Relaxed crystal structures

Na5SbO5 (C2/m), relaxed in r2SCAN:
{"group": "C2/m", "cell": {"a": 10.71, "b": 4.393, "c": 6.37, "beta": 108.71}, "sites": [["Na", "2a", 0, 0, 0], ["Na", "4i", 0.3004, 0, 0.1756], ["Na", "4i", 0.3214, 0, 0.6432], ["Sb", "2c", 0, 0, 0.5], ["O", "2d", 0, 0.5, 0.5], ["O", "4i", 0.1328, 0, 0.3446], ["O", "4i", 0.1439, 0, 0.7943]]}

Na5BiO5 (C2/m), relaxed in r2SCAN:
{"group": "C2/m", "cell": {"a": 10.821, "b": 4.522, "c": 6.49, "beta": 108.67}, "sites": [["Na", "2a", 0, 0, 0], ["Na", "4i", 0.3023, 0, 0.1735], ["Na", "4i", 0.321, 0, 0.6436], ["Bi", "2c", 0, 0, 0.5], ["O", "2d", 0, 0.5, 0.5], ["O", "4i", 0.1388, 0, 0.3377], ["O", "4i", 0.1499, 0, 0.8056]]}

Li5SbO5 (C2/m), relaxed in r2SCAN:
{"group": "C2/m", "cell": {"a": 9.683, "b": 4.012, "c": 5.802, "beta": 108.89}, "sites": [["Li", "2a", 0, 0, 0], ["Li", "4i", 0.2872, 0, 0.1563], ["Li", "4i", 0.3114, 0, 0.6405], ["Sb", "2c", 0, 0, 0.5], ["O", "2d", 0, 0.5, 0.5], ["O", "4i", 0.1446, 0, 0.3265], ["O", "4i", 0.1571, 0, 0.8176]]}

Li5SbO5 (C2/c), relaxed in r2SCAN:
{"group": "C2/c", "cell": {"a": 5.7, "b": 9.222, "c": 9, "beta": 104.68}, "sites": [["Li", "4e", 0, 0.1715, 0.25], ["Li", "8f", 0.1245, 0.3272, 0.0645], ["Li", "8f", 0.1633, 0.1126, 0.5454], ["Sb", "4e", 0, 0.5935, 0.25], ["O", "4e", 0, 0.387, 0.25], ["O", "8f", 0.16, 0.3303, 0.6035], ["O", "8f", 0.1872, 0.1128, 0.0889]]}

Li5NbO5 (C2/c), relaxed in r2SCAN:
{"group": "C2/c", "cell": {"a": 5.661, "b": 9.222, "c": 8.948, "beta": 104.16}, "sites": [["Li", "4e", 0, 0.1696, 0.25], ["Li", "8f", 0.1245, 0.3251, 0.06], ["Li", "8f", 0.1587, 0.1132, 0.543], ["Nb", "4e", 0, 0.5875, 0.25], ["O", "4e", 0, 0.3855, 0.25], ["O", "8f", 0.1584, 0.3298, 0.6068], ["O", "8f", 0.1865, 0.1118, 0.0878]]}

Li5BiO5 (C2/m), relaxed in r2SCAN:
{"group": "C2/m", "cell": {"a": 9.828, "b": 4.2, "c": 5.946, "beta": 109.37}, "sites": [["Li", "2a", 0, 0, 0], ["Li", "4i", 0.2885, 0, 0.1566], ["Li", "4i", 0.3112, 0, 0.6398], ["Bi", "2c", 0, 0, 0.5], ["O", "2d", 0, 0.5, 0.5], ["O", "4i", 0.1495, 0, 0.3214], ["O", "4i", 0.1639, 0, 0.8261]]}

Li5SbO5 (C2/m), relaxed in HSE06:
{"group": "C2/m", "cell": {"a": 9.691, "b": 3.993, "c": 5.788, "beta": 108.95}, "sites": [["Li", "2a", 0, 0, 0], ["Li", "4i", 0.2856, 0, 0.1556], ["Li", "4i", 0.31, 0, 0.6389], ["Sb", "2c", 0, 0, 0.5], ["O", "2d", 0, 0.5, 0.5], ["O", "4i", 0.1434, 0, 0.3261], ["O", "4i", 0.1569, 0, 0.816]]}
